Monoclinic La2AgN2O from first principles

La2AgN2O was built from La2AgP2O (C2/m; itself a constructed crystal) by replacing P by N.

Method
We optimised the atoms and lattice with plane-wave PBEsol in VASP, keeping the symmetry. We then ran the hybrid HSE06 (VASP), r2SCAN (VASP) and EV93 (VASP) on the result.

Computing times, on virtual CPUs of a shared Intel Xeon server
Method | k-points | One run
PBEsol (VASP) | 6×6×6 | 2.2 min on 8 CPUs
EV93 (VASP) | 6×6×6 | 6.9 min on 2 CPUs
r2SCAN (VASP) | 6×6×6 | 7.1 min on 4 CPUs
HSE06 (VASP) | 3×3×3 | 8.8 min on 16 CPUs
One run is the wall time to compute the 12-atom cell from scratch, at fixed geometry with those k-points, plus any analysis of its bands, orbitals and charges, which differs between methods.

A machine-learned potential finds that this structure, once disturbed, distorts and gains at least 36 meV per atom. EV93 is Engel and Vosko's GGA, whose exchange was fitted to atoms' potentials and not to energies. EV93 typically makes a semiconductor's gap 0.6 eV too narrow.

Structure
The crystal is monoclinic (C2/m). Its primitive cell in fractional coordinates:
a, b, c = 3.916, 7.384, 7.473 Å; α, β, γ = 73.48°, 105.19°, 105.38°
O 0.7371 0.1001 0.3741
O 0.2629 0.8999 0.6259
N 0.8573 0.7331 0.9815
N 0.1427 0.2669 0.0185
N 0.5439 0.602 0.4859
N 0.4561 0.398 0.5141
Ag 0.5925 0.2265 0.9585
Ag 0.4075 0.7735 0.0415
La 0.8714 0.0317 0.711
La 0.1286 0.9683 0.289
La 0.8627 0.442 0.2835
La 0.1373 0.558 0.7165

Properties
Property | Method and value
Band gap (eV) | PBEsol gives 0.20, HSE06 gives 0.77, r2SCAN gives 0.42, EV93 gives 0.40
Formation energy (eV/atom) | PBEsol gives −1.341
Volume per atom (Å³) | PBEsol gives 16.30
Harmonic-mean hole mass (m_e) | r2SCAN gives 0.58

The machine-learned potential SevenNet-0 has no result, as it relaxes the crystal to another structure.